Relaxed crystal structures

ScOs3B4 (Cmcm), relaxed in PBE:
{"group": "Cmcm", "cell": {"a": 2.956, "b": 11.838, "c": 9.863}, "sites": [["Sc", "4a", 0, 0, 0], ["Os", "4c", 0, 0.4887, 0.25], ["Os", "8f", 0, 0.2987, 0.6082], ["B", "4c", 0, 0.1291, 0.25], ["B", "4c", 0, 0.8502, 0.25], ["B", "8f", 0, 0.3434, 0.1089]]}

ScCo4B4 (P42/nmc), relaxed in PBE:
{"group": "P4_2/nmc", "origin": 1, "cell": {"a": 4.943, "c": 6.833}, "sites": [["Sc", "2b", 0, 0, 0.5], ["Co", "8g", 0, 0.2468, 0.1396], ["B", "8g", 0, 0.3238, 0.8429]]}

ScFe2B2 (I4/mmm), relaxed in PBE:
{"group": "I4/mmm", "cell": {"a": 3.398, "c": 9.021}, "sites": [["Sc", "2a", 0, 0, 0], ["Fe", "4d", 0, 0.5, 0.25], ["B", "4e", 0, 0, 0.3967]]}

ScFeCo3B4 (Pmn21), relaxed in PBE:
{"group": "Pmn2_1", "cell": {"a": 4.92, "b": 6.817, "c": 4.986}, "sites": [["Sc", "2a", 0, 0.251, 0], ["Fe", "2a", 0, 0.8885, 0.2402], ["Co", "2a", 0, 0.8918, 0.7526], ["Co", "4b", 0.2459, 0.6113, -0.0033], ["B", "2a", 0, 0.5952, 0.3217], ["B", "2a", 0, 0.5948, 0.6717], ["B", "4b", 0.323, 0.9086, -0.0034]]}

ScFeCo2B2 (Cmmm), relaxed in PBE:
{"group": "Cmmm", "cell": {"a": 4.901, "b": 8.491, "c": 2.988}, "sites": [["Sc", "2a", 0, 0, 0], ["Fe", "2c", 0.5, 0, 0.5], ["Co", "4f", 0.25, 0.25, 0.5], ["B", "4i", 0, 0.3331, 0]]}

ScCo2RuB2 (Cmmm), relaxed in PBE:
{"group": "Cmmm", "cell": {"a": 4.925, "b": 9.088, "c": 2.971}, "sites": [["Sc", "2a", 0, 0, 0], ["Ru", "2c", 0.5, 0, 0.5], ["Co", "4f", 0.25, 0.25, 0.5], ["B", "4i", 0, 0.3254, 0]]}

ScFe2Co2B4 (P42mc), relaxed in PBE:
{"group": "P4_2mc", "cell": {"a": 4.964, "c": 6.804}, "sites": [["Sc", "2c", 0, 0.5, 0.5], ["Fe", "4d", 0.2571, 0, 0.6369], ["Co", "4e", 0.2448, 0.5, 0.8634], ["B", "4d", 0.1736, 0, 0.3452], ["B", "4e", 0.322, 0.5, 0.1603]]}

ScCo2B2 (I4/mmm), relaxed in PBE:
{"group": "I4/mmm", "cell": {"a": 3.475, "c": 8.454}, "sites": [["Sc", "2a", 0, 0, 0], ["Co", "4d", 0, 0.5, 0.25], ["B", "4e", 0, 0, 0.379]]}
